Relaxed structures: Cs2HgPo2

In Cs2HgPo2, a fraction x of the Hg atoms was replaced by Zn. Every composition used one cell of 10 atoms with 2 of these sites, and the atoms and the lattice relaxed.

Cs2HgPo2 (P-1), relaxed in PBEsol:
{"group": "P-1", "cell": {"a": 5.287, "b": 5.839, "c": 8.934, "alpha": 70.93, "beta": 80.76, "gamma": 89.98}, "sites": [["Cs", "2i", 0.4657, 0.6516, 0.697], ["Hg", "1a", 0, 0, 0], ["Po", "2i", 0.0309, 0.8409, 0.3177]]}

Cs2ZnPo2 (P-1), relaxed in PBEsol:
{"group": "P-1", "cell": {"a": 5.145, "b": 5.985, "c": 8.669, "alpha": 70.03, "beta": 77.1, "gamma": 89.99}, "sites": [["Cs", "2i", 0.4435, 0.6519, 0.6993], ["Po", "2i", 0.0606, 0.8493, 0.2972], ["Zn", "1a", 0, 0, 0]]}
